Relaxed crystal structures

Ni17Ge4Se4 (P4mm), relaxed in r2SCAN+rVV10:
{"group": "P4mm", "cell": {"a": 3.557, "c": 25.142}, "sites": [["Ni", "1a", 0, 0, 0], ["Ni", "1a", 0, 0, 0.1368], ["Ni", "1a", 0, 0, 0.3551], ["Ni", "1b", 0.5, 0.5, 0.5029], ["Ni", "1b", 0.5, 0.5, 0.6398], ["Ni", "2c", 0.5, 0, 0.0684], ["Ni", "2c", 0.5, 0, 0.2066], ["Ni", "2c", 0.5, 0, 0.4324], ["Ni", "2c", 0.5, 0, 0.5712], ["Ni", "2c", 0.5, 0, 0.7095], ["Ni", "2c", 0.5, 0, 0.9301], ["Ge", "1a", 0, 0, 0.5002], ["Ge", "1a", 0, 0, 0.6406], ["Ge", "1b", 0.5, 0.5, 0.1381], ["Ge", "1b", 0.5, 0.5, 0.9984], ["Se", "1a", 0, 0, 0.2649], ["Se", "1a", 0, 0, 0.8714], ["Se", "1b", 0.5, 0.5, 0.3685], ["Se", "1b", 0.5, 0.5, 0.7681]]}

Ta5Ni4Se2 (I4/mmm), relaxed in r2SCAN+rVV10:
{"group": "I4/mmm", "cell": {"a": 3.188, "c": 34.434}, "sites": [["Ta", "2a", 0, 0, 0], ["Ni", "4e", 0, 0, 0.4624], ["Ni", "4e", 0, 0, 0.0752], ["Ta", "4e", 0, 0, 0.3899], ["Ta", "4e", 0, 0, 0.1644], ["Se", "4e", 0, 0, 0.2941]]}

Ta2Ni7Se (P4/nmm), relaxed in r2SCAN+rVV10:
{"group": "P4/nmm", "origin": 2, "cell": {"a": 3.597, "c": 20.082}, "sites": [["Ni", "2a", 0.75, 0.25, 0], ["Ta", "2c", 0.25, 0.25, 0.0915], ["Ni", "2c", 0.25, 0.25, 0.9074], ["Ni", "4f", 0.75, 0.25, 0.1842], ["Ta", "2c", 0.25, 0.25, 0.7256], ["Ni", "2c", 0.25, 0.25, 0.2772], ["Ni", "4f", 0.75, 0.25, 0.3657], ["Se", "2c", 0.25, 0.25, 0.4404]]}

Ta2Ni7Se (P4/nmm), no spin, relaxed in r2SCAN+rVV10:
{"group": "P4/nmm", "origin": 2, "cell": {"a": 3.585, "c": 20.24}, "sites": [["Ni", "2a", 0.75, 0.25, 0], ["Ta", "2c", 0.25, 0.25, 0.0913], ["Ni", "2c", 0.25, 0.25, 0.9086], ["Ni", "4f", 0.75, 0.25, 0.1826], ["Ta", "2c", 0.25, 0.25, 0.7272], ["Ni", "2c", 0.25, 0.25, 0.2771], ["Ni", "4f", 0.75, 0.25, 0.3648], ["Se", "2c", 0.25, 0.25, 0.5584]]}

Ta2Ni5Ir2Se (I4/mmm), relaxed in r2SCAN+rVV10:
{"group": "I4/mmm", "cell": {"a": 3.707, "c": 40.67}, "sites": [["Ni", "4c", 0, 0.5, 0], ["Ta", "4e", 0, 0, 0.0465], ["Ir", "4e", 0, 0, 0.4539], ["Ni", "8g", 0, 0.5, 0.0923], ["Ta", "4e", 0, 0, 0.1399], ["Ir", "4e", 0, 0, 0.3622], ["Ni", "8g", 0, 0.5, 0.1841], ["Se", "4e", 0, 0, 0.2802]]}

Ta2Ni5Ir2Se (P4/nmm), no spin, relaxed in r2SCAN+rVV10:
{"group": "P4/nmm", "origin": 2, "cell": {"a": 3.705, "c": 20.386}, "sites": [["Ni", "2a", 0.75, 0.25, 0], ["Ta", "2c", 0.25, 0.25, 0.092], ["Ir", "2c", 0.25, 0.25, 0.9073], ["Ni", "4f", 0.75, 0.25, 0.1855], ["Ta", "2c", 0.25, 0.25, 0.7231], ["Ir", "2c", 0.25, 0.25, 0.2777], ["Ni", "4f", 0.75, 0.25, 0.3686], ["Se", "2c", 0.25, 0.25, 0.4392]]}

Ta4Ni7Ir7Se2 (Immm), relaxed in r2SCAN+rVV10:
{"group": "Immm", "cell": {"a": 3.695, "b": 3.834, "c": 41.347}, "sites": [["Ni", "2d", 0.5, 0, 0.5], ["Ir", "2b", 0, 0.5, 0.5], ["Ta", "4i", 0, 0, 0.0473], ["Ir", "4i", 0, 0, 0.4528], ["Ir", "4j", 0.5, 0, 0.0945], ["Ni", "4j", 0.5, 0, 0.4059], ["Ta", "4i", 0, 0, 0.1421], ["Ir", "4i", 0, 0, 0.3587], ["Ni", "4j", 0.5, 0, 0.1857], ["Ni", "4j", 0.5, 0, 0.3146], ["Se", "4i", 0, 0, 0.2802]]}

Ta2Ni4Ir3Se (I4/mmm), relaxed in r2SCAN+rVV10:
{"group": "I4/mmm", "cell": {"a": 3.776, "c": 40.487}, "sites": [["Ir", "4c", 0, 0.5, 0], ["Ta", "4e", 0, 0, 0.0487], ["Ir", "4e", 0, 0, 0.4505], ["Ni", "8g", 0, 0.5, 0.0947], ["Ta", "4e", 0, 0, 0.1407], ["Ir", "4e", 0, 0, 0.3607], ["Ni", "8g", 0, 0.5, 0.1847], ["Se", "4e", 0, 0, 0.2803]]}

Ta2Ni4Ir3Se (Immm), relaxed in r2SCAN+rVV10:
{"group": "Immm", "cell": {"a": 3.695, "b": 3.8, "c": 41.096}, "sites": [["Ni", "2d", 0.5, 0, 0.5], ["Ni", "2b", 0, 0.5, 0.5], ["Ta", "4i", 0, 0, 0.0455], ["Ir", "4i", 0, 0, 0.4553], ["Ir", "4j", 0.5, 0, 0.0926], ["Ni", "4j", 0.5, 0, 0.4075], ["Ta", "4i", 0, 0, 0.141], ["Ir", "4i", 0, 0, 0.3599], ["Ni", "4j", 0.5, 0, 0.185], ["Ni", "4j", 0.5, 0, 0.3152], ["Se", "4i", 0, 0, 0.2805]]}

Ta4Ni7Ir7Se2 (Immm), relaxed in r2SCAN+rVV10:
{"group": "Immm", "cell": {"a": 3.727, "b": 3.791, "c": 41.405}, "sites": [["Ir", "2d", 0.5, 0, 0.5], ["Ni", "2b", 0, 0.5, 0.5], ["Ta", "4i", 0, 0, 0.0472], ["Ir", "4i", 0, 0, 0.4526], ["Ir", "4j", 0.5, 0, 0.0944], ["Ni", "4j", 0.5, 0, 0.4057], ["Ta", "4i", 0, 0, 0.1421], ["Ir", "4i", 0, 0, 0.3586], ["Ni", "4j", 0.5, 0, 0.1856], ["Ni", "4j", 0.5, 0, 0.3145], ["Se", "4i", 0, 0, 0.2802]]}

Ta2Ni4Ir3Se (I-4m2), relaxed in r2SCAN+rVV10:
{"group": "I-4m2", "cell": {"a": 3.747, "c": 41.109}, "sites": [["Ni", "4f", 0, 0.5, -0.0001], ["Ta", "4e", 0, 0, 0.0457], ["Ir", "4e", 0, 0, 0.4554], ["Ir", "4f", 0, 0.5, 0.0926], ["Ni", "4f", 0, 0.5, 0.9073], ["Ta", "4e", 0, 0, 0.1408], ["Ir", "4e", 0, 0, 0.3598], ["Ni", "4f", 0, 0.5, 0.1849], ["Ni", "4f", 0, 0.5, 0.8151], ["Se", "4e", 0, 0, 0.2805]]}

Ta2Ni4Ir3Se (Cmmm), relaxed in r2SCAN+rVV10:
{"group": "Cmmm", "cell": {"a": 3.754, "b": 19.424, "c": 3.732}, "sites": [["Se", "2a", 0, 0, 0], ["Ir", "2c", 0.5, 0, 0.5], ["Ni", "4i", 0, 0.3981, 0], ["Ni", "4j", 0, 0.1015, 0.5], ["Ta", "4j", 0, 0.3116, 0.5], ["Ir", "4i", 0, 0.1968, 0]]}
